Relaxed surfaces of Zr2B3Cd (P-3m1)

Miller indices refer to the conventional cell with roughly a = 3.2 Å, c = 17.9 Å. A slab's termination, or an adsorbate's site, needn't be the most stable one. Unless it was free, the lattice is the bulk crystal's, which may come from another functional.

A (0001) slab (6 B, 2 Cd and 4 Zr atoms), relaxed in r2SCAN:
12
Lattice="3.1825 0 0 -1.5912 2.7561 0 0 0 30.5949" pbc="T T F"
Cd 1.591 0.919 7.47
Zr 0 0 10.048
B 1.591 0.919 11.748
B 0 1.837 11.741
Zr 0 0 13.518
B 1.591 0.919 15.3
B 0 1.837 15.295
Zr 0 0 17.077
B 0 1.837 18.847
B 1.591 0.919 18.854
Zr 0 0 20.547
Cd 0 1.837 23.125

A (11-20) slab (42 B, 14 Cd and 28 Zr atoms), relaxed in r2SCAN:
84
Lattice="5.5122 0 0 0 18.0833 0 0 0 24.5474" pbc="T T F"
Zr 2.781 4.96 7.368
Zr 2.731 13.123 7.368
Zr 2.764 1.712 7.47
Zr 2.748 16.371 7.47
B 0.86 0.004 7.611
B 0.895 3.513 7.56
B 4.63 3.507 7.569
B 0.882 14.577 7.569
B 4.617 14.57 7.56
B 4.653 18.08 7.611
Cd 4.599 7.815 7.655
Cd 0.913 10.268 7.655
Cd 1.92 7.711 8.888
Cd 3.592 10.373 8.888
Zr 5.505 5.213 9.017
Zr 0.007 12.87 9.017
B 1.849 0.001 9.093
B 3.663 -0.001 9.093
Zr 0.003 1.771 9.077
B 1.85 3.497 9.082
B 3.666 3.501 9.087
B 1.846 14.583 9.087
B 3.662 14.586 9.082
Zr 5.509 16.312 9.077
Zr 2.765 5.226 10.648
Zr 2.747 12.857 10.648
B 0.923 0.003 10.696
Zr 2.757 1.772 10.691
B 0.92 3.561 10.678
B 4.596 3.552 10.68
Cd 4.597 7.829 10.734
Cd 0.915 10.254 10.734
B 0.917 14.532 10.68
B 4.592 14.522 10.678
Zr 2.755 16.311 10.691
B 4.589 18.081 10.696
B 1.834 0 12.274
B 3.679 0 12.274
Zr 0 1.788 12.274
B 1.837 3.553 12.274
B 3.678 3.558 12.274
Zr 0.003 5.255 12.274
Cd 1.888 7.761 12.274
Cd 3.624 10.323 12.274
Zr 5.509 12.828 12.274
B 1.835 14.525 12.274
B 3.675 14.53 12.274
Zr 0 16.295 12.274
Cd 4.597 7.829 13.814
Cd 0.915 10.254 13.814
B 0.923 0.003 13.852
Zr 2.757 1.772 13.856
B 0.92 3.561 13.869
B 4.596 3.552 13.867
Zr 2.765 5.226 13.899
Zr 2.747 12.857 13.899
B 0.917 14.532 13.867
B 4.592 14.522 13.869
Zr 2.755 16.311 13.856
B 4.589 18.081 13.852
B 1.849 0.001 15.454
B 3.663 -0.001 15.454
Zr 0.003 1.771 15.471
B 1.85 3.497 15.465
B 3.666 3.501 15.46
Zr 5.505 5.213 15.53
Zr 0.007 12.87 15.53
B 1.846 14.583 15.46
B 3.662 14.586 15.465
Zr 5.509 16.312 15.471
Cd 1.92 7.711 15.659
Cd 3.592 10.373 15.659
B 0.86 0.004 16.936
Cd 4.599 7.815 16.892
Cd 0.913 10.268 16.892
B 4.653 18.08 16.936
B 0.895 3.513 16.987
B 4.63 3.507 16.979
B 0.882 14.577 16.979
B 4.617 14.57 16.987
Zr 2.764 1.712 17.078
Zr 2.748 16.371 17.078
Zr 2.781 4.96 17.18
Zr 2.731 13.123 17.18

A (11-21) slab (42 B, 14 Cd and 28 Zr atoms), relaxed in r2SCAN with the first 32 atoms held:
84
Lattice="5.5122 0 0 2.7561 18.1532 0 0 0 25.8776" pbc="T T F"
B 4.593 14.056 11.042
B 6.431 14.061 11.043
Zr 2.756 15.822 11.198
B 4.593 17.595 11.354
B 6.431 17.596 11.354
Zr 5.512 1.215 11.51
B 1.837 2.976 11.665
B 3.675 2.982 11.665
Zr 5.512 4.669 11.814
Cd 1.837 7.21 12.037
Cd 3.675 9.688 12.255
Zr 5.512 12.229 12.479
B 3.675 13.922 12.628
B 7.35 13.916 12.627
Zr 5.512 15.683 12.783
B 3.675 17.456 12.939
B 7.35 17.455 12.939
Zr 2.756 1.075 13.095
B 4.593 2.836 13.25
B 0.919 2.842 13.25
Zr 2.756 4.53 13.399
Cd 4.593 7.07 13.622
Cd 6.431 9.549 13.84
Zr 2.756 12.089 14.064
B 4.593 13.777 14.212
B 6.431 13.783 14.213
Zr 2.756 15.543 14.368
B 4.593 17.316 14.524
B 6.431 17.317 14.524
Zr 5.512 0.936 14.68
B 1.837 2.697 14.835
B 3.675 2.703 14.835
Zr 2.739 12.926 7.635
Cd 6.547 10.072 7.805
B 4.62 14.36 7.936
B 6.394 14.364 7.94
Zr 2.751 16.17 7.999
Zr 5.519 1.443 8.304
B 4.655 17.864 8.289
B 6.37 17.869 8.289
Zr 5.539 4.68 8.484
B 1.876 3.216 8.564
B 3.653 3.223 8.556
Cd 1.924 7.463 8.865
Cd 3.756 9.99 8.955
Zr 5.522 12.555 9.254
B 3.663 14.254 9.451
B 7.36 14.251 9.455
Zr 5.51 15.973 9.593
B 3.662 17.736 9.763
B 7.363 17.737 9.762
Zr 2.759 1.353 9.905
B 0.908 3.079 10.076
B 4.608 3.075 10.069
Zr 2.753 4.782 10.163
Cd 4.696 7.302 10.154
Cd 6.415 9.81 10.807
Zr 2.752 12.379 10.854
Zr 5.516 4.379 15.023
Cd 1.853 6.948 15.07
Cd 3.572 9.457 15.723
Zr 5.515 11.977 15.715
B 3.66 13.683 15.809
B 7.36 13.679 15.802
Zr 5.509 15.406 15.972
B 3.661 17.174 16.116
B 7.362 17.175 16.115
Zr 2.758 0.785 16.285
B 0.908 2.508 16.423
B 4.605 2.505 16.427
Zr 2.746 4.204 16.624
Cd 4.512 6.768 16.922
Cd 6.345 9.295 17.012
B 4.616 13.536 17.322
B 6.392 13.542 17.314
Zr 2.729 12.079 17.394
Zr 2.75 15.316 17.574
B 4.654 17.042 17.589
B 6.37 17.048 17.589
Zr 5.517 0.589 17.879
B 1.874 2.395 17.938
B 3.648 2.399 17.942
Cd 1.722 6.687 18.072
Zr 5.53 3.832 18.243

A (01-13) slab (30 B, 10 Cd and 20 Zr atoms), relaxed in r2SCAN with the first 23 atoms held:
60
Lattice="3.1825 0 0 -1.5912 19.8839 0 0 0 27.4368" pbc="T T F"
B 1.591 17.422 11.386
Zr 0 19.411 11.487
B 0 1.528 11.582
B 1.591 1.911 12.417
Zr 0 3.911 12.513
B 1.591 5.9 12.613
Zr 0 16.258 12.928
B 1.591 18.181 13.06
Cd 1.591 13.557 13.153
B 0 6.288 13.447
Cd 0 10.912 13.353
Zr 1.591 8.21 13.578
B 0 18.568 13.893
Zr 0 0.674 13.993
B 1.591 2.674 14.089
B 0 3.057 14.924
Zr 1.591 5.057 15.02
B 0 7.046 15.12
Zr 1.591 17.404 15.435
B 0 19.327 15.566
Cd 0 14.703 15.66
Cd 1.591 12.058 15.859
B 1.591 7.434 15.953
Zr 0 1.647 7.583
B 1.591 3.476 7.737
Zr 0 14.13 7.814
Cd 1.591 11.323 7.963
B 1.591 15.821 8.186
Cd -0.001 8.626 8.275
B 0 3.925 8.378
Zr 1.591 5.814 8.556
B 0 16.281 8.875
Zr 1.591 18.243 9.005
B 1.591 0.384 9.091
B 0 0.757 9.897
Zr 1.591 2.726 10.054
B 0 4.727 10.104
Zr 1.591 15.082 10.449
Cd 0 12.383 10.518
B 0 17.023 10.559
Cd 1.591 9.782 10.818
B 1.591 5.125 10.923
Zr 0 7.043 11.032
Zr 0 9.387 16.025
B 1.591 19.707 16.387
Zr 1.591 1.824 16.453
B 0 3.808 16.624
B 1.591 4.176 17.461
Zr 0 6.243 17.558
B 1.591 8.247 17.597
Zr 0 18.582 17.922
B 0 0.569 18.097
Cd 1.592 15.811 18.202
B 0 8.71 18.291
Cd 0 13.139 18.433
B 1.591 0.996 18.746
Zr 1.591 10.38 18.655
Zr 0 2.833 18.992
B 1.591 4.926 19.205
B 0 5.115 19.652

A (11-25) slab (48 B, 16 Cd and 32 Zr atoms), relaxed in r2SCAN:
96
Lattice="5.5122 0 0 2.7561 19.7561 0 0 0 26.675" pbc="T T F"
Zr 5.52 1.494 7.549
Zr 2.789 13.894 7.65
B 1.867 3.038 8.181
B 3.656 3.042 8.175
Cd 3.713 10.636 8.21
B 6.403 15.146 8.351
B 4.626 15.157 8.356
B 3.602 19.157 8.4
B 7.432 19.157 8.399
Cd 4.689 7.807 8.535
Zr 5.506 4.549 8.552
Zr 2.761 0.885 8.921
Zr 2.759 16.862 8.941
Zr 5.523 13.027 9.064
Cd 1.922 7.091 9.363
Cd 6.49 10.027 9.424
B 0.909 2.528 9.61
B 4.617 2.518 9.606
B 4.591 18.44 9.668
B 6.442 18.442 9.668
B 3.674 14.582 9.772
B 7.356 14.575 9.765
Zr 2.763 4.131 10.138
Zr 5.515 16.19 10.41
Zr 5.52 0.331 10.491
Zr 2.743 12.375 10.514
B 1.857 1.95 11.082
B 3.676 1.959 11.083
Cd 3.607 9.312 11.051
B 3.676 17.81 11.146
B 7.356 17.809 11.146
Cd 4.717 6.419 11.203
B 4.592 13.906 11.201
B 6.426 13.908 11.203
Zr 5.535 3.519 11.71
Zr 2.755 15.548 11.915
Zr 5.518 19.445 11.861
Zr 5.491 11.689 11.986
Cd 6.357 8.698 12.418
B 4.601 1.348 12.567
B 0.934 1.352 12.57
B 4.594 17.181 12.602
B 6.433 17.183 12.603
Cd 1.919 5.887 12.692
B 3.666 13.269 12.658
B 7.342 13.264 12.657
Zr 2.781 2.914 13.203
Zr 5.509 14.916 13.347
Zr 2.76 18.829 13.328
Zr 2.731 11.075 13.472
B 1.846 0.72 14.017
B 3.683 0.725 14.018
Cd 3.593 8.102 13.983
B 4.578 12.637 14.105
B 6.423 12.641 14.108
B 3.674 16.564 14.073
B 7.347 16.562 14.072
Cd 4.668 5.29 14.257
Zr 5.534 2.3 14.689
Zr 2.75 14.3 14.814
Zr 5.513 18.197 14.759
Zr 5.49 10.47 14.965
B 0.921 0.083 15.474
B 4.598 0.081 15.472
Cd 6.307 7.569 15.472
B 4.592 15.935 15.529
B 6.424 15.936 15.529
Cd 1.905 4.677 15.624
B 1.836 12.029 15.592
B 3.655 12.039 15.593
Zr 2.769 1.614 16.161
Zr 5.504 13.658 16.184
Zr 2.753 17.555 16.265
Zr 2.749 9.858 16.537
B 4.594 19.163 16.903
B 6.424 19.17 16.91
B 3.677 15.305 17.007
B 7.338 15.303 17.007
B 4.603 11.461 17.065
B 6.407 11.471 17.069
Cd 4.534 3.962 17.251
Cd 3.59 6.898 17.312
Zr 5.501 0.962 17.611
Zr 5.509 16.883 17.734
Zr 2.751 13.104 17.754
Cd 6.335 6.182 18.14
Zr 5.519 9.44 18.123
B 4.667 14.588 18.275
B 6.348 14.588 18.276
B 3.642 18.588 18.319
B 7.378 18.599 18.324
Cd 1.799 3.353 18.465
B 1.856 10.946 18.5
B 3.645 10.951 18.494
Zr 2.724 0.095 19.025
Zr 5.504 12.495 19.126

A (10-14) slab (30 B, 10 Cd and 20 Zr atoms), relaxed in r2SCAN with the first 22 atoms held:
60
Lattice="3.1825 0 0 0 21.1788 0 0 0 26.6253" pbc="T T F"
B 0 10.494 11.278
Zr 1.591 12.486 11.417
B 0 14.484 11.559
Zr 0 8.091 11.965
B 1.591 10.02 12.066
Cd 0 4.957 12.207
Cd 0 1.876 12.48
B 1.591 17.991 12.621
Zr 0 19.92 12.721
B 0 13.527 13.127
Zr 1.591 15.525 13.27
B 0 17.518 13.408
B 1.591 9.059 13.631
Zr 0 11.051 13.77
B 1.591 13.05 13.912
Zr 1.591 6.656 14.318
B 0 8.586 14.419
Cd 1.591 3.522 14.56
Cd 1.591 0.441 14.833
B 0 16.556 14.974
Zr 1.591 18.486 15.075
B 1.591 12.092 15.481
Cd 0 4.579 7.661
Zr 0 1.381 7.781
Cd 0 7.601 7.763
B 1.591 20.869 8.04
Zr 1.591 18.348 8.549
B 0 16.487 8.571
B 0 20.362 8.68
B 1.591 12.07 9.054
Zr 0 13.948 9.067
B 1.591 15.954 9.165
Zr 1.591 9.637 9.559
B 0 11.525 9.642
Cd 1.591 3.183 9.976
Cd 1.591 6.285 9.962
B 0 19.409 10.242
Zr 1.591 0.178 10.372
B 1.591 14.957 10.765
Zr 0 16.952 10.961
B 1.591 18.937 11.022
Zr 0 14.083 15.57
B 1.591 16.061 15.739
B 0 7.643 16.014
Zr 1.591 9.63 16.077
B 0 11.627 16.27
Zr 0 5.204 16.664
B 1.591 7.174 16.792
Cd 0 20.237 17.093
Cd 0 2.067 17.283
B 1.591 15.073 17.378
Zr 0 16.959 17.372
B 0 10.643 17.868
Zr 1.591 12.646 17.954
B 0 14.545 17.962
B 1.591 6.25 18.356
Zr 0 8.249 18.481
B 1.591 10.113 18.464
B 0 5.732 18.997
Zr 1.591 4.054 19.2

A (11-23) slab (42 B, 14 Cd and 28 Zr atoms), relaxed in r2SCAN with the first 36 atoms held:
84
Lattice="5.5122 0 0 2.7561 18.7028 0 0 0 26.9097" pbc="T T F"
B 1.837 1.805 11.283
B 3.675 1.811 11.285
Cd 6.431 8.727 11.465
Zr 5.512 14.951 11.462
Zr 5.512 3.449 11.717
B 3.675 16.673 11.916
B 7.35 16.671 11.916
Zr 2.756 11.193 12.116
Cd 1.837 5.915 12.368
Zr 5.512 18.393 12.371
B 4.593 12.83 12.548
B 6.431 12.836 12.549
B 0.919 1.405 12.823
B 4.593 1.399 12.822
Cd 3.675 8.321 13.003
Zr 2.756 14.545 13.001
Zr 2.756 3.043 13.256
B 4.593 16.265 13.455
B 6.431 16.266 13.455
Zr 5.512 10.786 13.654
Cd 4.593 5.508 13.907
Zr 2.756 17.987 13.909
B 1.837 12.424 14.086
B 3.675 12.43 14.088
B 1.837 0.993 14.36
B 3.675 0.999 14.362
Cd 6.431 7.914 14.542
Zr 5.512 14.139 14.539
Zr 5.512 2.636 14.794
B 3.675 15.86 14.994
B 7.35 15.859 14.993
Zr 2.756 10.38 15.193
Cd 1.837 5.102 15.445
Zr 5.512 17.581 15.448
B 4.593 12.018 15.625
B 6.431 12.024 15.626
Zr 5.549 12.706 7.493
B 3.653 14.049 7.997
B 7.387 14.058 7.998
Zr 5.515 15.841 8.375
Cd 6.523 9.586 8.5
B 3.616 17.474 8.947
B 7.412 17.469 8.944
Zr 2.781 12.061 9.019
Zr 2.758 0.481 9.257
Cd 1.982 6.804 9.426
B 4.612 13.707 9.478
B 6.431 13.714 9.484
B 0.881 2.194 9.823
B 4.632 2.2 9.827
Cd 3.781 9.16 9.771
Zr 2.762 15.375 9.901
Zr 2.745 3.67 9.984
B 4.609 17.092 10.373
B 6.42 17.092 10.374
Cd 4.682 6.277 10.518
Zr 5.51 11.63 10.547
Zr 5.512 0.111 10.814
B 3.679 13.248 11.01
B 7.355 13.246 11.01
B 0.914 0.583 15.9
B 4.59 0.581 15.899
Zr 2.756 13.718 16.096
Zr 2.758 2.199 16.363
Cd 3.586 7.552 16.392
B 4.604 15.44 16.536
B 6.416 15.44 16.536
Zr 5.523 10.16 16.925
Zr 2.75 17.157 17.008
Cd 4.487 4.669 17.139
B 1.875 11.635 17.086
B 3.637 11.629 17.082
B 1.837 0.115 17.425
B 3.656 0.122 17.431
Cd 6.286 7.025 17.483
Zr 5.511 13.348 17.653
Zr 5.488 1.768 17.891
B 3.613 15.063 17.966
B 7.408 15.058 17.963
Cd 1.745 4.243 18.41
Zr 5.51 16.691 18.535
B 3.638 18.474 18.912
B 7.371 18.482 18.912
Zr 2.719 1.123 19.416

A (11-24) slab (42 B, 14 Cd and 28 Zr atoms), relaxed in r2SCAN with the first 36 atoms held:
84
Lattice="5.5122 0 0 0 19.1707 0 0 0 27.49" pbc="T T F"
Zr 0 14.322 11.653
Cd 1.837 5.242 11.831
B 0.919 0.71 11.923
B 4.593 0.705 11.921
Zr 2.756 10.523 12.003
B 1.837 16 12.244
B 3.675 16.001 12.244
Zr 2.756 2.308 12.485
B 0.919 12.126 12.567
B 4.593 12.121 12.565
Cd 3.675 7.589 12.657
Zr 0 17.68 12.835
Zr 2.756 13.794 13.154
Cd 4.593 4.714 13.332
B 1.837 0.176 13.422
B 3.675 0.182 13.424
Zr 0 9.995 13.504
B 0.919 15.473 13.745
B 4.593 15.472 13.745
Zr 0 1.78 13.986
B 1.837 11.593 14.066
B 3.675 11.598 14.068
Cd 0.919 7.061 14.158
Zr 2.756 17.151 14.336
Zr 0 13.266 14.655
Cd 1.837 4.185 14.833
B 0.919 18.824 14.925
B 4.593 18.819 14.923
Zr 2.756 9.467 15.005
B 1.837 14.944 15.246
B 3.675 14.945 15.246
Zr 2.756 1.251 15.487
B 0.919 11.07 15.569
B 4.593 11.064 15.567
Cd 3.675 6.533 15.659
Zr 0 16.623 15.837
Zr 0.033 12.44 7.499
B 1.879 13.709 8.138
B 3.648 13.703 8.128
Cd 0.78 9.389 8.183
Zr 0.005 15.464 8.653
Zr 2.788 11.625 8.983
B 1.898 17.033 9.346
B 3.617 17.037 9.348
B 0.92 13.247 9.584
B 4.613 13.244 9.577
Cd 3.756 8.611 9.7
Zr 0.004 18.715 9.795
Zr 2.761 14.872 10.135
Cd 4.673 5.768 10.434
B 1.877 1.216 10.502
B 3.638 1.208 10.498
Zr 5.507 11.082 10.477
B 0.908 16.544 10.743
B 4.608 16.545 10.741
Zr 5.507 2.664 10.77
Cd 1.015 8.111 11.082
B 1.842 12.656 11.062
B 3.678 12.66 11.065
Zr 2.757 18.224 11.317
Zr 2.755 12.721 16.173
Cd 4.497 3.664 16.408
B 1.834 18.286 16.425
B 3.671 18.289 16.428
Zr 0.005 9.111 16.72
B 0.904 14.4 16.749
B 4.604 14.401 16.747
Zr 0.005 0.693 17.013
B 1.874 10.566 16.992
B 3.635 10.559 16.988
Cd 0.839 6.007 17.056
Zr 2.751 16.073 17.355
Zr 5.508 12.231 17.695
Cd 1.756 3.163 17.79
B 0.899 17.702 17.913
B 4.592 17.698 17.906
B 1.895 13.908 18.142
B 3.614 13.912 18.144
Zr 2.724 0.149 18.507
Zr 5.507 15.481 18.837
Cd 4.733 2.386 19.307
B 1.864 17.242 19.362
B 3.633 17.236 19.352
Zr 5.48 18.505 19.991

A (11-22) slab (42 B, 14 Cd and 28 Zr atoms), relaxed in r2SCAN with the first 33 atoms held:
84
Lattice="5.5122 0 0 0 18.3612 0 0 0 26.6638" pbc="T T F"
Zr 0 15.505 11.235
Cd 4.593 6.852 11.328
B 1.837 17.257 11.544
B 3.675 17.259 11.544
Cd 0.919 9.303 11.759
Zr 0 0.65 11.852
B 1.837 2.391 12.159
B 3.675 2.396 12.16
Zr 2.756 11.815 12.201
Zr 0 4.064 12.453
B 0.919 13.488 12.496
B 4.593 13.483 12.495
Zr 2.756 15.229 12.802
Cd 1.837 6.576 12.895
B 0.919 16.983 13.111
B 4.593 16.982 13.111
Cd 3.675 9.027 13.327
Zr 2.756 0.374 13.419
B 0.919 2.12 13.727
B 4.593 2.115 13.726
Zr 0 11.539 13.769
Zr 2.756 3.789 14.02
B 1.837 13.207 14.062
B 3.675 13.213 14.063
Zr 0 14.954 14.37
Cd 4.593 6.3 14.462
B 1.837 16.706 14.678
B 3.675 16.707 14.678
Cd 0.919 8.751 14.894
Zr 0 0.098 14.986
B 1.837 1.839 15.293
B 3.675 1.845 15.294
Zr 2.756 11.263 15.336
Zr 0.038 12.921 7.473
B 1.874 14.31 7.86
B 3.651 14.298 7.862
Zr 0.002 16.115 8.085
B 1.9 17.785 8.512
B 3.613 17.79 8.516
Zr 0.005 1.157 8.681
Cd 0.965 9.898 8.731
B 1.864 2.903 9.09
B 3.647 2.91 9.084
Zr 2.781 12.4 9.051
Zr 0.014 4.376 9.157
B 0.919 14.094 9.371
B 4.612 14.088 9.366
Zr 2.761 15.785 9.646
Cd 1.796 7.114 9.762
B 0.907 17.535 9.97
B 4.608 17.537 9.97
Cd 3.741 9.536 10.064
Zr 2.757 0.926 10.263
B 0.903 2.632 10.585
B 4.602 2.628 10.58
Zr 5.506 12.111 10.609
Zr 2.743 4.326 10.811
B 1.841 13.763 10.927
B 3.679 13.765 10.929
Zr 5.511 3.494 15.629
B 0.91 12.963 15.634
B 4.605 12.952 15.631
Cd 1.867 6.027 15.897
Zr 2.757 14.667 15.952
B 0.906 16.418 16.25
B 4.607 16.418 16.25
Zr 2.757 18.161 16.57
Cd 3.485 8.55 16.819
B 0.904 1.506 16.859
B 4.602 1.503 16.864
Zr 0.006 11.193 17.07
B 1.873 12.674 17.116
B 3.635 12.666 17.109
Zr 2.738 3.171 17.212
Zr 5.511 14.428 17.54
B 1.899 16.153 17.704
B 3.614 16.158 17.704
Cd 4.43 5.662 17.775
Cd 0.637 8.078 17.818
Zr 0.005 17.823 18.143
B 1.869 1.247 18.359
B 3.642 1.254 18.362
Zr 0.012 2.65 18.802
Cd 1.614 5.465 18.877

A (11-22) slab (42 B, 14 Cd and 28 Zr atoms), relaxed in r2SCAN:
84
Lattice="5.5122 0 0 0 18.3612 0 0 0 26.2218" pbc="T T F"
Zr 5.502 12.687 7.645
B 3.611 14.048 8.013
B 1.841 14.059 8.01
Zr 5.497 15.869 8.151
B 1.893 17.545 8.489
B 3.611 17.542 8.493
Zr 0.008 0.902 8.551
Cd 4.259 7.079 8.566
Zr 0.013 4.13 8.783
Cd 0.515 9.733 8.835
B 1.894 2.677 8.853
B 3.664 2.666 8.854
Zr 2.721 12.189 9.263
Cd 1.504 6.935 9.485
B 0.882 13.902 9.527
B 4.575 13.896 9.523
Zr 2.741 15.605 9.727
B 0.905 17.37 9.962
B 4.603 17.369 9.962
Zr 2.766 0.772 10.154
B 0.931 2.5 10.358
B 4.626 2.497 10.362
Cd 3.393 9.416 10.384
Zr 2.785 4.222 10.479
Zr 5.455 11.985 10.845
B 1.809 13.629 11.1
B 3.642 13.636 11.102
Zr 5.496 15.408 11.329
Cd 4.496 6.764 11.425
B 1.832 17.172 11.549
B 3.678 17.175 11.549
Zr 0.013 0.584 11.756
Cd 0.752 9.257 11.904
B 1.867 2.361 11.952
B 3.7 2.368 11.952
Zr 0.046 4.022 12.126
Zr 2.708 11.736 12.482
Cd 1.841 6.565 12.639
B 0.89 13.433 12.682
B 4.562 13.43 12.683
Zr 2.741 15.196 12.897
B 0.923 16.983 13.11
B 4.589 16.981 13.111
Zr 2.771 0.407 13.325
B 0.951 2.174 13.539
B 4.622 2.17 13.54
Cd 3.672 9.038 13.583
Zr 2.804 3.867 13.74
Zr 5.466 11.581 14.095
Cd 4.76 6.346 14.318
B 1.813 13.235 14.269
B 3.645 13.243 14.27
Zr 5.499 15.019 14.466
B 1.834 16.789 14.672
B 3.68 16.793 14.673
Cd 1.017 8.839 14.797
Zr 0.016 0.195 14.893
B 1.871 1.968 15.12
B 3.704 1.974 15.122
Zr 0.058 3.618 15.377
Zr 2.727 11.381 15.743
Cd 2.119 6.187 15.837
B 0.886 13.106 15.859
B 4.581 13.103 15.863
Zr 2.746 14.831 16.068
B 0.909 16.595 16.259
B 4.608 16.595 16.26
Zr 2.771 -0.001 16.495
B 0.937 1.707 16.699
B 4.63 1.701 16.695
Cd 4.008 8.668 16.737
Zr 2.792 3.414 16.958
Cd 4.997 5.87 17.387
Zr 5.5 11.473 17.439
B 1.849 12.937 17.368
B 3.618 12.926 17.369
Cd 1.253 8.524 17.656
Zr 5.504 14.701 17.671
B 1.901 16.423 17.729
B 3.619 16.419 17.732
Zr 0.015 18.095 18.07
B 3.672 1.544 18.212
B 1.901 1.555 18.209
Zr 0.011 2.917 18.577

A (11-23) slab (42 B, 14 Cd and 28 Zr atoms), relaxed in r2SCAN with the first 36 atoms held:
84
Lattice="5.5122 0 0 2.7561 18.7028 0 0 0 28.2116" pbc="T T F"
B 0.919 1.405 11.936
B 4.593 1.399 11.934
Cd 3.675 8.321 12.116
Zr 2.756 14.545 12.113
Zr 2.756 3.043 12.368
B 4.593 16.265 12.567
B 6.431 16.266 12.567
Zr 5.512 10.786 12.767
Cd 4.593 5.508 13.019
Zr 2.756 17.987 13.022
B 1.837 12.424 13.199
B 3.675 12.43 13.2
B 1.837 0.993 13.473
B 3.675 0.999 13.474
Cd 6.431 7.914 13.654
Zr 5.512 14.139 13.652
Zr 5.512 2.636 13.907
B 3.675 15.86 14.106
B 7.35 15.859 14.106
Zr 2.756 10.38 14.305
Cd 1.837 5.102 14.557
Zr 5.512 17.581 14.56
B 4.593 12.018 14.737
B 6.431 12.024 14.739
B 0.919 0.592 15.013
B 4.593 0.587 15.011
Cd 3.675 7.508 15.193
Zr 2.756 13.733 15.19
Zr 2.756 2.23 15.445
B 4.593 15.453 15.644
B 6.431 15.454 15.644
Zr 5.512 9.974 15.844
Cd 4.593 4.696 16.096
Zr 2.756 17.174 16.099
B 1.837 11.612 16.276
B 3.675 11.618 16.277
Cd 6.773 9.56 7.963
Zr 2.745 12.338 8.096
B 4.631 13.676 8.658
B 6.4 13.682 8.651
Zr 2.753 15.457 9.024
Cd 3.911 9.146 9.174
B 4.655 17.07 9.598
B 6.374 17.077 9.598
Zr 5.531 11.672 9.654
Zr 5.519 0.082 9.914
B 3.669 13.311 10.125
B 7.364 13.308 10.126
B 1.877 1.797 10.478
B 3.643 1.8 10.476
Zr 5.512 14.981 10.56
Zr 5.535 3.257 10.663
Cd 6.513 8.6 10.712
B 3.663 16.689 11.027
B 7.364 16.689 11.026
Zr 2.753 11.214 11.188
Cd 1.861 5.848 11.398
Zr 5.515 18.411 11.467
B 4.593 12.836 11.657
B 6.432 12.843 11.658
B 1.836 0.174 16.554
B 3.675 0.181 16.555
Zr 5.51 13.308 16.744
Cd 6.407 7.169 16.813
Zr 5.515 1.803 17.023
B 3.661 15.03 17.185
B 7.362 15.031 17.185
Cd 1.755 4.417 17.499
Zr 2.733 9.76 17.549
B 4.625 11.217 17.736
B 6.391 11.219 17.733
Zr 5.512 16.739 17.651
B 3.661 18.411 18.085
B 7.355 18.408 18.086
Zr 2.75 12.935 18.297
Zr 2.738 1.345 18.558
B 4.65 14.642 18.614
B 6.37 14.65 18.613
Cd 4.357 3.87 19.038
Zr 2.759 16.263 19.188
B 4.624 18.038 19.56
B 6.394 18.043 19.554
Zr 5.524 0.679 20.116
Cd 1.495 3.456 20.248

A (11-25) slab (48 B, 16 Cd and 32 Zr atoms), relaxed in r2SCAN with the first 50 atoms held:
96
Lattice="5.5122 0 0 2.7561 19.7561 0 0 0 29.4216" pbc="T T F"
Zr 5.512 13.641 11.809
Zr 2.756 17.54 11.786
Zr 2.756 9.827 11.869
Cd 3.675 6.852 12.299
B 3.675 15.271 12.526
B 7.35 15.27 12.526
B 4.593 19.158 12.498
B 6.431 19.164 12.501
B 4.593 11.377 12.552
B 6.431 11.383 12.554
Cd 4.593 3.933 12.753
Zr 5.512 0.958 13.183
Zr 5.512 16.899 13.243
Zr 5.512 9.186 13.326
Zr 2.756 13.001 13.266
Cd 0.919 6.211 13.755
B 1.837 10.737 14.008
B 3.675 10.742 14.01
B 4.593 14.629 13.982
B 6.431 14.63 13.983
B 3.675 18.523 13.957
B 7.35 18.517 13.955
Cd 1.837 3.292 14.21
Zr 2.756 0.317 14.639
Zr 5.512 12.36 14.722
Zr 2.756 16.259 14.699
Zr 2.756 8.545 14.782
Cd 3.675 5.57 15.212
B 3.675 13.989 15.439
B 7.35 13.988 15.439
B 4.593 17.877 15.411
B 6.431 17.882 15.413
B 4.593 10.096 15.465
B 6.431 10.101 15.467
Cd 4.593 2.651 15.666
Zr 2.756 19.432 16.096
Zr 5.512 7.904 16.239
Zr 2.756 11.719 16.179
Zr 5.512 15.618 16.156
Cd 0.919 4.929 16.668
B 1.837 9.455 16.921
B 3.675 9.46 16.923
B 4.593 13.347 16.895
B 6.431 13.349 16.896
B 3.675 17.241 16.87
B 7.35 17.236 16.868
Cd 1.837 2.011 17.123
Zr 5.512 11.078 17.635
Zr 2.756 14.977 17.612
Zr 5.512 18.792 17.552
Zr 5.547 12.071 7.532
Cd 6.317 8.901 8.065
B 1.878 13.304 8.259
B 3.651 13.297 8.251
Zr 2.782 11.174 8.941
Zr 5.514 15.012 8.902
Cd 3.718 8.138 9.461
B 4.611 12.724 9.657
B 6.43 12.73 9.665
B 3.617 16.528 9.72
B 7.409 16.522 9.716
Zr 2.761 14.308 10.338
Zr 5.517 18.158 10.292
Zr 5.506 10.497 10.386
Cd 6.491 7.427 10.796
B 0.881 0.003 11.12
B 4.636 0.011 11.124
B 1.841 12.029 11.095
B 3.677 12.033 11.096
B 4.609 15.925 11.068
B 6.419 15.924 11.069
Cd 1.886 4.544 11.378
Zr 2.75 1.44 11.495
Zr 2.762 7.423 17.927
Cd 3.627 4.318 18.044
B 4.631 8.859 18.302
B 6.388 8.851 18.297
B 4.591 16.586 18.325
B 6.427 16.589 18.327
B 1.849 12.694 18.352
B 3.659 12.694 18.353
Cd 4.534 1.435 18.625
Zr 2.763 18.121 19.036
Zr 2.751 10.461 19.129
Zr 5.507 14.311 19.084
B 4.651 12.091 19.701
B 6.372 12.096 19.706
B 3.657 15.895 19.764
B 7.351 15.888 19.757
Cd 1.794 0.724 19.961
Zr 2.754 13.606 20.52
Zr 5.486 17.445 20.481
B 4.618 15.321 21.17
B 6.391 15.315 21.163
Cd 7.463 19.718 21.356
Zr 2.721 16.548 21.889
